Relaxed structures from a DFT study of these cases:
- MoO2Cl2 adsorbed on a full inhibitor layer of acetylacetone (enol) (bound by Hacac → C5H7O2* + ½ H2; 2.7 per nm²) on bare Cu(111)
- the reaction MoO2Cl2 → MoO2Cl* + Cl* at a full inhibitor layer of acetylacetone (enol) (bound by Hacac → C5H7O2* + ½ H2; 2.7 per nm²) on bare Cu(111)
- the reaction [C5H7O2]* + MoO2Cl2 → Cl* + [C5H7O2]MoO2Cl* at a full inhibitor layer of acetylacetone (enol) (bound by Hacac → C5H7O2* + ½ H2; 2.7 per nm²) on bare Cu(111)
- MoO2Cl2 adsorbed on a full inhibitor layer of acetylacetone (enol) (bound by Hacac → C5H7O2* + ½ H2; 2.7 per nm²), less one molecule per cell, on bare Cu(111)
- the reaction MoO2Cl2 → MoO2Cl* + Cl* at a full inhibitor layer of acetylacetone (enol) (bound by Hacac → C5H7O2* + ½ H2; 2.7 per nm²), less one molecule per cell, on bare Cu(111)

They can include metastable forms and reference structures, such as a clean host or a free molecule. Learned potentials proposed many of the starting structures, and made any amorphous part.

A slab (C20Cl2Cu108H28MoO10), relaxed in r2SCAN+rVV10 with the first 54 atoms held:
169
Lattice="13.0813 0 0 -6.5407 11.3288 0 0 0 27.5" pbc="T T F"
Cu 2.907 0 6
Cu 7.267 0 6
Cu 11.628 0 6
Cu 0.727 1.259 6
Cu 5.087 1.259 6
Cu 9.448 1.259 6
Cu -1.454 2.518 6
Cu 2.907 2.518 6
Cu 7.267 2.518 6
Cu 0.727 3.776 6
Cu 5.087 3.776 6
Cu 9.448 3.776 6
Cu -1.454 5.035 6
Cu 2.907 5.035 6
Cu 7.267 5.035 6
Cu -3.634 6.294 6
Cu 0.727 6.294 6
Cu 5.087 6.294 6
Cu -1.454 7.553 6
Cu 2.907 7.553 6
Cu 7.267 7.553 6
Cu -3.634 8.811 6
Cu 0.727 8.811 6
Cu 5.087 8.811 6
Cu -5.814 10.07 6
Cu -1.453 10.07 6
Cu 2.907 10.07 6
Cu 1.454 0 8.055
Cu 5.814 0 8.055
Cu 10.174 0 8.055
Cu -0.727 1.259 8.055
Cu 3.634 1.259 8.055
Cu 7.994 1.259 8.055
Cu 1.454 2.518 8.055
Cu 5.814 2.518 8.055
Cu 10.174 2.518 8.055
Cu -0.727 3.776 8.055
Cu 3.634 3.776 8.055
Cu 7.994 3.776 8.055
Cu -2.907 5.035 8.055
Cu 1.454 5.035 8.055
Cu 5.814 5.035 8.055
Cu -0.727 6.294 8.055
Cu 3.634 6.294 8.055
Cu 7.994 6.294 8.055
Cu -2.907 7.553 8.055
Cu 1.454 7.553 8.055
Cu 5.814 7.553 8.055
Cu -5.087 8.811 8.055
Cu -0.727 8.811 8.055
Cu 3.634 8.811 8.055
Cu -2.907 10.07 8.055
Cu 1.454 10.07 8.055
Cu 5.814 10.07 8.055
Cu 8.72 0.001 10.107
Cu 2.175 1.253 10.061
Cu 6.541 1.255 10.104
Cu 10.89 1.26 10.122
Cu -0.022 2.513 10.113
Cu 4.355 2.501 10.071
Cu 8.714 2.503 10.137
Cu 2.162 3.768 10.128
Cu 6.539 3.757 10.092
Cu 10.898 3.758 10.129
Cu 4.337 5.02 10.098
Cu 8.713 5.014 10.09
Cu -2.185 6.278 10.073
Cu 2.174 6.272 10.123
Cu 6.555 6.287 10.118
Cu 0.016 7.524 10.11
Cu 4.356 7.536 10.065
Cu 8.715 7.551 10.14
Cu -2.202 8.813 10.127
Cu 2.152 8.799 10.089
Cu 6.537 8.784 10.094
Cu -4.361 10.043 10.1
Cu -0.03 10.037 10.13
Cu 4.345 10.052 10.067
Cu -2.179 11.306 10.096
Cu 6.528 11.318 10.057
Cu 0.013 5.032 10.162
Cu -1.457 7.549 12.046
Cu 2.877 0.018 12.077
Cu 0.744 1.19 12.07
Cu 5.06 1.25 12.114
Cu 2.915 2.469 12.109
Cu 5.05 3.743 12.093
Cu 9.446 3.743 12.116
Cu 7.202 5.046 12.12
Cu -1.404 5.065 12.121
Cu 5.078 6.284 12.102
Cu 9.429 6.297 12.082
Cu 2.961 7.57 12.068
Cu 5.071 8.792 12.115
Cu 2.91 10.033 12.113
Cu 7.237 10.075 12.073
Cu 5.102 11.247 12.071
Cu 0.708 11.301 12.127
Cu 9.416 1.159 12.196
Cu 7.191 2.431 12.177
Cu 11.635 2.443 12.188
Cu 0.751 3.709 12.186
Cu 2.949 4.991 12.191
Cu 0.767 6.3 12.247
Cu 7.212 7.538 12.219
Cu -3.64 8.809 12.22
Cu 0.738 8.83 12.167
Cu -1.461 10.102 12.226
O 7.933 3.689 13.647
O -2.833 5.113 13.639
O 10.357 1.815 13.894
O -0.32 3.187 13.89
O 2.108 5.542 13.947
O 0.372 7.705 13.892
O 8.246 8.104 13.928
O -2.485 9.604 13.981
H 4.699 0.648 14.745
H 5.78 8.858 14.698
H 4.676 5.751 14.799
C 10.834 1.255 14.943
H 2.01 2.536 14.911
C 8.035 3.776 14.933
C 10.112 5.128 14.923
C 7.891 8.89 14.878
H 0.441 10.067 14.939
C -3.099 10.263 14.89
H 3.493 10.629 14.852
C -0.103 2.523 14.965
C 2.608 6.141 14.961
C 0.98 8.019 14.981
H -0.936 5.578 15.312
C -4.389 9.939 15.346
H 7.033 1.984 15.44
H 6.001 3.394 15.387
C 4.161 0.089 15.518
C 10.022 0.153 15.546
C 12.069 1.604 15.505
C 3.871 5.568 15.526
H -2.04 6.939 15.472
C 2.047 7.293 15.522
C 6.538 8.662 15.471
H 8.979 0.467 15.631
C 1.214 2.752 15.635
H 3.774 4.484 15.617
C 9.045 4.494 15.568
C 6.988 3.045 15.706
C -1.924 5.868 15.682
C 0.495 9.251 15.67
H 6.45 7.611 15.752
H 1.304 3.81 15.893
H -0.522 9.073 16.03
H 3.485 0.751 16.057
H -4.81 10.573 16.115
H -1.644 11.028 16.228
H 6.347 9.295 16.337
H 12.363 1.092 16.411
H 2.506 7.685 16.42
H 1.344 2.141 16.527
H 4.15 6.008 16.482
H 1.124 9.537 16.512
H 3.859 11.158 16.515
H 9.014 4.556 16.647
H 7.096 3.164 16.782
H -1.996 5.71 16.756
O 8.575 7.219 17.422
O -2.231 8.848 17.612
Mo -3.692 8.386 18.341
Cl -5.028 10.171 18.874
Cl -3.22 7.48 20.368

A slab (C20Cl2Cu108H28MoO10), relaxed in r2SCAN+rVV10 with the first 54 atoms held:
169
Lattice="13.0813 0 0 -6.5407 11.3288 0 0 0 27.5" pbc="T T F"
Cu 2.907 0 6
Cu 7.267 0 6
Cu 11.628 0 6
Cu 0.727 1.259 6
Cu 5.087 1.259 6
Cu 9.448 1.259 6
Cu -1.454 2.518 6
Cu 2.907 2.518 6
Cu 7.267 2.518 6
Cu 0.727 3.776 6
Cu 5.087 3.776 6
Cu 9.448 3.776 6
Cu -1.454 5.035 6
Cu 2.907 5.035 6
Cu 7.267 5.035 6
Cu -3.634 6.294 6
Cu 0.727 6.294 6
Cu 5.087 6.294 6
Cu -1.454 7.553 6
Cu 2.907 7.553 6
Cu 7.267 7.553 6
Cu -3.634 8.811 6
Cu 0.727 8.811 6
Cu 5.087 8.811 6
Cu -5.814 10.07 6
Cu -1.453 10.07 6
Cu 2.907 10.07 6
Cu 1.454 0 8.055
Cu 5.814 0 8.055
Cu 10.174 0 8.055
Cu -0.727 1.259 8.055
Cu 3.634 1.259 8.055
Cu 7.994 1.259 8.055
Cu 1.454 2.518 8.055
Cu 5.814 2.518 8.055
Cu 10.174 2.518 8.055
Cu -0.727 3.776 8.055
Cu 3.634 3.776 8.055
Cu 7.994 3.776 8.055
Cu -2.907 5.035 8.055
Cu 1.454 5.035 8.055
Cu 5.814 5.035 8.055
Cu -0.727 6.294 8.055
Cu 3.634 6.294 8.055
Cu 7.994 6.294 8.055
Cu -2.907 7.553 8.055
Cu 1.454 7.553 8.055
Cu 5.814 7.553 8.055
Cu -5.087 8.811 8.055
Cu -0.727 8.811 8.055
Cu 3.634 8.811 8.055
Cu -2.907 10.07 8.055
Cu 1.454 10.07 8.055
Cu 5.814 10.07 8.055
Cu 2.174 1.254 10.062
Cu 6.54 1.255 10.099
Cu 10.891 1.255 10.113
Cu -0.019 2.512 10.115
Cu 4.356 2.505 10.07
Cu 8.711 2.514 10.126
Cu 2.163 3.767 10.124
Cu 6.537 3.764 10.091
Cu 10.894 3.756 10.128
Cu 4.339 5.027 10.101
Cu 8.715 5.018 10.105
Cu -2.187 6.279 10.076
Cu 2.175 6.275 10.118
Cu 6.553 6.284 10.113
Cu 0.019 7.526 10.113
Cu 4.358 7.543 10.07
Cu 8.717 7.547 10.123
Cu -2.199 8.817 10.116
Cu 2.153 8.8 10.092
Cu 6.538 8.788 10.104
Cu -4.361 10.046 10.099
Cu -0.027 10.038 10.131
Cu 4.349 10.049 10.078
Cu -2.177 11.31 10.098
Cu 2.178 11.327 10.096
Cu 6.53 11.318 10.066
Cu 0.015 5.028 10.161
Cu -1.453 7.556 12.037
Cu 2.879 0.016 12.083
Cu 0.752 1.183 12.085
Cu 5.065 1.263 12.12
Cu 2.922 2.468 12.107
Cu 9.411 3.748 12.137
Cu 5.047 3.751 12.096
Cu -1.393 5.064 12.111
Cu 7.194 5.053 12.13
Cu 5.077 6.293 12.114
Cu 9.429 6.304 12.094
Cu 2.963 7.574 12.067
Cu 5.084 8.789 12.149
Cu 2.91 10.044 12.112
Cu 7.244 10.068 12.101
Cu 0.704 11.318 12.125
Cu 5.102 11.254 12.08
Cu 9.383 1.164 12.153
Cu 11.659 2.44 12.169
Cu 7.191 2.463 12.163
Cu 0.764 3.696 12.19
Cu 2.952 4.996 12.179
Cu 0.761 6.312 12.239
Cu 7.219 7.546 12.198
Cu -3.647 8.831 12.183
Cu 0.747 8.844 12.179
Cu -1.459 10.122 12.213
O -2.77 5.068 13.627
O 10.274 2.072 13.717
O 7.835 3.883 13.763
O -0.276 3.112 13.899
O 1.95 5.478 13.887
O -4.423 7.82 13.853
O 0.396 7.771 13.903
O -2.236 9.536 13.978
H 3.868 0.789 14.755
C -2.858 5.126 14.912
H 4.487 5.681 14.939
C 10.428 1.802 14.965
C 7.981 4.056 15.027
C 2.41 5.957 14.982
C 0.955 7.96 15.043
C -4.631 8.292 15.034
C -2.857 10.03 14.977
H 0.657 10.056 15.04
C -0.297 2.585 15.065
Cl 4.519 9.523 15.127
H 8.335 1.537 15.172
H 1.797 2.323 15.188
H -0.78 5.43 15.232
H 6.449 7.608 15.247
H 6.247 2.874 15.414
H 3.6 4.227 15.378
H -1.772 6.87 15.358
C 4.143 0.028 15.501
H 9.289 0.102 15.477
C 3.639 5.307 15.531
H 5.231 0.053 15.577
C 9.252 1.182 15.643
C 11.635 2.014 15.634
C 9.121 4.625 15.605
C -1.733 5.804 15.615
C 1.873 7.078 15.62
C -3.947 9.381 15.578
C 0.978 2.628 15.848
C 7.379 7.617 15.822
C 0.602 9.228 15.755
C 6.832 3.657 15.901
H 6.177 4.524 16.035
H 7.671 6.576 15.978
H -0.438 9.168 16.089
H 1.181 3.659 16.154
H 3.684 0.283 16.455
H -4.329 9.782 16.508
H 3.813 5.554 16.578
H 2.309 7.362 16.569
H 1.244 9.425 16.612
H 9.243 1.357 16.717
H 11.694 1.692 16.666
H 0.946 1.987 16.728
H 9.143 4.698 16.685
H -1.781 5.691 16.697
H 7.227 8.085 16.792
H 7.159 3.333 16.888
Mo 4.946 9.814 17.365
O 6.503 10.451 17.592
O 3.759 10.829 18.019
Cl 4.731 7.736 18.308

A slab (C20Cl2Cu108H28MoO10, net moment 0.5 μB), relaxed in r2SCAN+rVV10 with the first 54 atoms held:
169
Lattice="13.0813 0 0 -6.5407 11.3288 0 0 0 27.5" pbc="T T F"
Cu 2.907 0 6
Cu 7.267 0 6
Cu 11.628 0 6
Cu 0.727 1.259 6
Cu 5.087 1.259 6
Cu 9.448 1.259 6
Cu -1.454 2.518 6
Cu 2.907 2.518 6
Cu 7.267 2.518 6
Cu 0.727 3.776 6
Cu 5.087 3.776 6
Cu 9.448 3.776 6
Cu -1.454 5.035 6
Cu 2.907 5.035 6
Cu 7.267 5.035 6
Cu -3.634 6.294 6
Cu 0.727 6.294 6
Cu 5.087 6.294 6
Cu -1.454 7.553 6
Cu 2.907 7.553 6
Cu 7.267 7.553 6
Cu -3.634 8.811 6
Cu 0.727 8.811 6
Cu 5.087 8.811 6
Cu -5.814 10.07 6
Cu -1.453 10.07 6
Cu 2.907 10.07 6
Cu 1.454 0 8.055
Cu 5.814 0 8.055
Cu 10.174 0 8.055
Cu -0.727 1.259 8.055
Cu 3.634 1.259 8.055
Cu 7.994 1.259 8.055
Cu 1.454 2.518 8.055
Cu 5.814 2.518 8.055
Cu 10.174 2.518 8.055
Cu -0.727 3.776 8.055
Cu 3.634 3.776 8.055
Cu 7.994 3.776 8.055
Cu -2.907 5.035 8.055
Cu 1.454 5.035 8.055
Cu 5.814 5.035 8.055
Cu -0.727 6.294 8.055
Cu 3.634 6.294 8.055
Cu 7.994 6.294 8.055
Cu -2.907 7.553 8.055
Cu 1.454 7.553 8.055
Cu 5.814 7.553 8.055
Cu -5.087 8.811 8.055
Cu -0.727 8.811 8.055
Cu 3.634 8.811 8.055
Cu -2.907 10.07 8.055
Cu 1.454 10.07 8.055
Cu 5.814 10.07 8.055
Cu 8.72 0.001 10.106
Cu 2.175 1.253 10.062
Cu 6.541 1.255 10.104
Cu 10.89 1.259 10.122
Cu -0.022 2.513 10.113
Cu 4.355 2.501 10.071
Cu 8.714 2.503 10.137
Cu 2.162 3.768 10.128
Cu 6.539 3.757 10.092
Cu 10.898 3.758 10.129
Cu 4.337 5.02 10.098
Cu 8.712 5.014 10.09
Cu -2.185 6.278 10.073
Cu 2.174 6.272 10.123
Cu 6.555 6.287 10.118
Cu 0.016 7.524 10.11
Cu 4.356 7.536 10.065
Cu 8.715 7.551 10.14
Cu -2.202 8.812 10.127
Cu 2.152 8.799 10.089
Cu 6.537 8.784 10.094
Cu -4.361 10.043 10.1
Cu -0.03 10.037 10.129
Cu 4.345 10.052 10.067
Cu -2.179 11.305 10.096
Cu 6.528 11.318 10.057
Cu 0.012 5.032 10.162
Cu -1.457 7.549 12.047
Cu 2.877 0.018 12.078
Cu 0.744 1.19 12.071
Cu 5.06 1.25 12.114
Cu 2.915 2.469 12.109
Cu 5.05 3.743 12.093
Cu 9.446 3.743 12.117
Cu 7.202 5.046 12.12
Cu -1.404 5.065 12.123
Cu 5.078 6.284 12.102
Cu 9.429 6.297 12.082
Cu 2.961 7.57 12.069
Cu 5.071 8.792 12.115
Cu 2.91 10.032 12.113
Cu 7.237 10.075 12.073
Cu 5.102 11.246 12.071
Cu 0.708 11.301 12.126
Cu 9.415 1.158 12.196
Cu 7.191 2.431 12.177
Cu 11.634 2.443 12.188
Cu 0.751 3.709 12.186
Cu 2.949 4.991 12.191
Cu 0.767 6.3 12.247
Cu 7.212 7.538 12.218
Cu -3.64 8.808 12.22
Cu 0.739 8.83 12.166
Cu -1.461 10.102 12.224
O 7.932 3.69 13.647
O -2.834 5.114 13.638
O 10.354 1.817 13.89
O -0.324 3.189 13.887
O 2.106 5.54 13.945
O 0.371 7.706 13.889
O 8.243 8.108 13.922
O -2.487 9.608 13.975
H 4.696 0.655 14.738
H 5.776 8.863 14.7
H 4.672 5.748 14.801
C 10.829 1.26 14.943
H 2.005 2.541 14.914
C 8.034 3.777 14.933
C 10.11 5.13 14.923
C 7.887 8.898 14.87
H 0.439 10.067 14.938
C -3.104 10.271 14.881
H 3.481 10.635 14.856
C -0.108 2.526 14.965
C 2.604 6.139 14.96
C 0.977 8.019 14.979
H -0.938 5.58 15.313
C -4.396 9.952 15.332
H 7.032 1.984 15.442
H 6.001 3.396 15.388
C 4.159 0.095 15.511
C 10.014 0.161 15.549
C 12.062 1.61 15.505
C 3.866 5.566 15.527
H -2.043 6.941 15.472
C 2.041 7.29 15.522
C 6.538 8.666 15.469
H 8.973 0.478 15.636
C 1.207 2.756 15.637
H 3.768 4.482 15.62
C 9.045 4.495 15.568
C 6.988 3.046 15.707
C -1.927 5.87 15.682
H 6.453 7.614 15.75
C 0.495 9.252 15.668
H 1.297 3.813 15.896
H -0.521 9.074 16.03
H 3.483 0.755 16.052
H -4.812 10.577 16.109
H -1.647 11.032 16.219
H 6.352 9.296 16.338
H 12.356 1.099 16.413
H 2.498 7.679 16.422
H 1.336 2.145 16.529
H 4.143 6.007 16.484
H 1.124 9.537 16.509
H 3.851 11.168 16.518
H 9.013 4.558 16.646
H 7.096 3.165 16.783
H -1.999 5.714 16.756
O 8.59 7.213 17.404
O -2.207 8.859 17.603
Mo -3.669 8.378 18.325
Cl -5.014 10.163 18.867
Cl -3.205 7.475 20.359

A slab (C20Cl2Cu108H28MoO10), relaxed in r2SCAN+rVV10 with the first 54 atoms held:
169
Lattice="13.0813 0 0 -6.5407 11.3288 0 0 0 27.5" pbc="T T F"
Cu 2.907 0 6
Cu 7.267 0 6
Cu 11.628 0 6
Cu 0.727 1.259 6
Cu 5.087 1.259 6
Cu 9.448 1.259 6
Cu -1.454 2.518 6
Cu 2.907 2.518 6
Cu 7.267 2.518 6
Cu 0.727 3.776 6
Cu 5.087 3.776 6
Cu 9.448 3.776 6
Cu -1.454 5.035 6
Cu 2.907 5.035 6
Cu 7.267 5.035 6
Cu -3.634 6.294 6
Cu 0.727 6.294 6
Cu 5.087 6.294 6
Cu -1.454 7.553 6
Cu 2.907 7.553 6
Cu 7.267 7.553 6
Cu -3.634 8.811 6
Cu 0.727 8.811 6
Cu 5.087 8.811 6
Cu -5.814 10.07 6
Cu -1.453 10.07 6
Cu 2.907 10.07 6
Cu 1.454 0 8.055
Cu 5.814 0 8.055
Cu 10.174 0 8.055
Cu -0.727 1.259 8.055
Cu 3.634 1.259 8.055
Cu 7.994 1.259 8.055
Cu 1.454 2.518 8.055
Cu 5.814 2.518 8.055
Cu 10.174 2.518 8.055
Cu -0.727 3.776 8.055
Cu 3.634 3.776 8.055
Cu 7.994 3.776 8.055
Cu -2.907 5.035 8.055
Cu 1.454 5.035 8.055
Cu 5.814 5.035 8.055
Cu -0.727 6.294 8.055
Cu 3.634 6.294 8.055
Cu 7.994 6.294 8.055
Cu -2.907 7.553 8.055
Cu 1.454 7.553 8.055
Cu 5.814 7.553 8.055
Cu -5.087 8.811 8.055
Cu -0.727 8.811 8.055
Cu 3.634 8.811 8.055
Cu -2.907 10.07 8.055
Cu 1.454 10.07 8.055
Cu 5.814 10.07 8.055
Cu 4.344 0.004 10.13
Cu 13.072 0.001 10.124
Cu 6.531 1.24 10.091
Cu 10.873 1.236 10.104
Cu 0.008 2.495 10.087
Cu 4.353 2.498 10.115
Cu 8.701 2.496 10.125
Cu 2.174 3.753 10.079
Cu 6.545 3.769 10.123
Cu 10.886 3.775 10.065
Cu 4.364 5 10.093
Cu 8.7 5.03 10.098
Cu -2.192 6.28 10.104
Cu 2.147 6.286 10.11
Cu 6.549 6.285 10.117
Cu -0.006 7.53 10.104
Cu 4.328 7.528 10.078
Cu 8.712 7.545 10.117
Cu -2.191 8.791 10.112
Cu 2.185 8.795 10.11
Cu 6.535 8.8 10.063
Cu -4.358 10.068 10.101
Cu -0.009 10.058 10.052
Cu 4.347 10.073 10.113
Cu 2.185 11.309 10.115
Cu 2.165 1.233 10.161
Cu -0.008 5.036 10.152
Cu 11.602 2.507 12.025
Cu 2.937 2.517 12.13
Cu 7.257 2.485 12.149
Cu 9.416 3.736 12.087
Cu 0.705 3.78 12.113
Cu -1.448 4.974 12.129
Cu 2.923 5.004 12.062
Cu 5.068 6.279 12.082
Cu 9.416 6.323 12.112
Cu 7.212 7.537 12.135
Cu -1.479 7.582 12.132
Cu -3.582 8.809 12.142
Cu 0.72 8.832 12.067
Cu 5.065 8.76 12.053
Cu -1.418 10.061 12.099
Cu 7.228 10.057 12.064
Cu 0.721 11.269 12.108
Cu 0.686 1.226 12.208
Cu 5.094 1.21 12.161
Cu 9.436 1.268 12.22
Cu 5.067 3.802 12.162
Cu 7.261 5.034 12.19
Cu 0.738 6.281 12.239
Cu 2.928 7.516 12.169
Cu 2.928 9.992 12.215
Cu -3.628 11.288 12.209
Cu 5.044 11.289 12.169
O 10.131 5.032 13.632
O 7.955 8.844 13.633
O 1.568 2.532 13.706
O -0.597 6.955 13.825
O 12.659 0.567 13.948
O 2.141 6.647 13.929
Cl 5.643 2.528 14.065
O 7.317 5.364 14.171
O -3.424 11.153 14.201
O 9.323 1.401 14.323
O 2.934 9.88 14.304
Mo 1.859 11.252 14.316
H -1.427 3.183 14.683
H 5.556 8.717 14.786
C 10.11 4.584 14.855
C 7.63 9.047 14.881
C 1.495 2.551 14.996
C -0.456 7.45 15
H -1.931 8.947 14.995
C 1.991 7.07 15.125
H 6.487 7.261 15.064
C -0.327 0.851 15.181
H -0.874 4.762 15.211
H 3.405 3.426 15.318
C -1.677 4.03 15.335
C 7.67 4.927 15.297
C 6.416 8.315 15.339
H 2.051 4.541 15.403
H 4.077 6.771 15.426
C -3.764 10.843 15.369
H -2.524 7.376 15.511
C -1.679 8.065 15.596
C 0.615 1.757 15.714
C 2.381 3.536 15.684
C 8.986 4.554 15.656
C 0.76 7.442 15.683
C -4.765 9.897 15.721
H 4.779 10.676 15.681
H 5.632 5.021 15.946
C 3.227 7.172 15.973
Cl 0.311 11.063 16.003
C 11.769 0.231 16.125
H 4.053 1.055 16.132
H 3.419 8.219 16.216
H 10.965 0.953 16.305
H -1.716 3.684 16.366
C 6.613 4.813 16.368
H 6.23 8.426 16.407
C 3.483 0.207 16.505
H -1.539 8.37 16.632
H 9.118 4.16 16.655
H 0.771 7.837 16.69
H 0.609 1.882 16.79
H 2.356 3.436 16.768
H 6.615 3.806 16.792
H -5.059 9.883 16.763
H 3.097 6.627 16.911
H -2.359 10.835 16.97
H 5.692 11.323 17.084
H 6.822 5.514 17.181
H 2.774 0.523 17.271

A slab (C20Cl2Cu108H28MoO10), relaxed in r2SCAN+rVV10 with the first 54 atoms held:
169
Lattice="13.0813 0 0 -6.5407 11.3288 0 0 0 27.5" pbc="T T F"
Cu 2.907 0 6
Cu 7.267 0 6
Cu 11.628 0 6
Cu 0.727 1.259 6
Cu 5.087 1.259 6
Cu 9.448 1.259 6
Cu -1.454 2.518 6
Cu 2.907 2.518 6
Cu 7.267 2.518 6
Cu 0.727 3.776 6
Cu 5.087 3.776 6
Cu 9.448 3.776 6
Cu -1.454 5.035 6
Cu 2.907 5.035 6
Cu 7.267 5.035 6
Cu -3.634 6.294 6
Cu 0.727 6.294 6
Cu 5.087 6.294 6
Cu -1.454 7.553 6
Cu 2.907 7.553 6
Cu 7.267 7.553 6
Cu -3.634 8.811 6
Cu 0.727 8.811 6
Cu 5.087 8.811 6
Cu -5.814 10.07 6
Cu -1.453 10.07 6
Cu 2.907 10.07 6
Cu 1.454 0 8.055
Cu 5.814 0 8.055
Cu 10.174 0 8.055
Cu -0.727 1.259 8.055
Cu 3.634 1.259 8.055
Cu 7.994 1.259 8.055
Cu 1.454 2.518 8.055
Cu 5.814 2.518 8.055
Cu 10.174 2.518 8.055
Cu -0.727 3.776 8.055
Cu 3.634 3.776 8.055
Cu 7.994 3.776 8.055
Cu -2.907 5.035 8.055
Cu 1.454 5.035 8.055
Cu 5.814 5.035 8.055
Cu -0.727 6.294 8.055
Cu 3.634 6.294 8.055
Cu 7.994 6.294 8.055
Cu -2.907 7.553 8.055
Cu 1.454 7.553 8.055
Cu 5.814 7.553 8.055
Cu -5.087 8.811 8.055
Cu -0.727 8.811 8.055
Cu 3.634 8.811 8.055
Cu -2.907 10.07 8.055
Cu 1.454 10.07 8.055
Cu 5.814 10.07 8.055
Cu 4.351 0.001 10.128
Cu 2.176 1.233 10.096
Cu 10.902 1.24 10.101
Cu 6.518 1.254 10.093
Cu -0.015 2.504 10.08
Cu 4.386 2.51 10.138
Cu 8.697 2.511 10.077
Cu 2.159 3.758 10.077
Cu 6.532 3.768 10.122
Cu 10.884 3.76 10.131
Cu -0.013 5.019 10.105
Cu 4.358 5.002 10.085
Cu 8.717 5.031 10.128
Cu -2.196 6.281 10.111
Cu 2.165 6.294 10.111
Cu 6.539 6.281 10.099
Cu -0.001 7.535 10.119
Cu 8.715 7.523 10.112
Cu 4.341 7.555 10.089
Cu -2.178 8.791 10.081
Cu 2.165 8.799 10.102
Cu 6.542 8.82 10.103
Cu 0.001 10.046 10.07
Cu -4.378 10.066 10.11
Cu 4.351 10.063 10.132
Cu 2.168 11.298 10.083
Cu 6.525 11.304 10.142
Cu 0.754 1.245 12.08
Cu 9.41 1.221 12.06
Cu 7.229 2.429 12.124
Cu 2.913 2.512 12.072
Cu 11.57 2.497 12.135
Cu 9.46 3.732 12.133
Cu 0.763 3.753 12.126
Cu -1.485 4.985 12.118
Cu 2.89 5.007 12.092
Cu 7.217 5.076 12.134
Cu 5.052 6.276 12.059
Cu 7.279 7.523 12.107
Cu -1.462 7.58 12.131
Cu -3.596 8.797 12.06
Cu 5.045 8.768 12.112
Cu -1.439 10.037 12.106
Cu 2.884 10.076 12.146
Cu 0.695 11.309 12.085
Cu 11.61 0 12.188
Cu 5.06 3.781 12.215
Cu -3.623 6.3 12.224
Cu 0.758 6.256 12.153
Cu 2.899 7.494 12.16
Cu 0.709 8.825 12.164
Cu -5.781 10.059 12.209
Cu -3.604 11.314 12.187
Cu 5.046 1.264 12.268
O 7.981 3.757 13.582
O -0.042 2.414 13.65
O -0.688 6.237 13.665
O 6.406 8.728 13.663
O -4.752 10.741 13.994
O 11.331 0.092 14.145
Cl 2.425 8.789 14.069
O 5.216 4.277 14.155
O -3.61 6.368 14.228
Mo 6.265 0.013 14.378
O 5.025 1.244 14.373
H 9.546 2.049 14.799
C 0.221 2.206 14.907
C 8.014 3.477 14.856
H 1.476 6.011 14.929
C 6.506 8.617 14.949
H 2.314 2.434 14.955
C -0.659 6.19 14.964
H 10.12 3.681 15.117
H 1.438 3.942 15.076
H 5.849 6.615 15.098
Cl -1.206 9.375 15.155
C -4.833 10.389 15.209
O 7.625 0.424 15.312
C 11.577 0.431 15.331
C 5.605 3.982 15.315
H 4.586 7.803 15.341
C 1.434 2.907 15.413
C 9.322 2.969 15.35
C -3.144 6.262 15.389
C 0.683 6.323 15.611
C 5.633 7.579 15.571
H 3.292 0.407 15.714
C -0.527 1.381 15.726
C 6.918 3.605 15.684
C 7.374 9.391 15.698
C -1.785 6.108 15.759
H 0.852 7.382 15.827
H 3.758 4.692 16.124
H 7.944 6.257 16.175
C -3.963 11.087 16.213
H 3.173 11.311 16.235
H 4.321 9.995 16.287
H 9.315 2.746 16.416
C 4.574 4.031 16.413
C 4.229 11.076 16.398
H 1.534 2.861 16.497
H 4.171 3.022 16.544
H 0.737 5.769 16.548
C 8.963 6.35 16.538
H 5.769 7.504 16.649
H 7.071 3.347 16.724
H -0.296 1.417 16.783
H -1.599 6.058 16.825
H 7.39 9.218 16.767
H -3.428 10.358 16.824
H 1.946 0.348 16.883
H -3.999 7.319 17.032
H 9.163 5.575 17.28
H 11.066 0.044 17.403
H 5.003 4.347 17.364
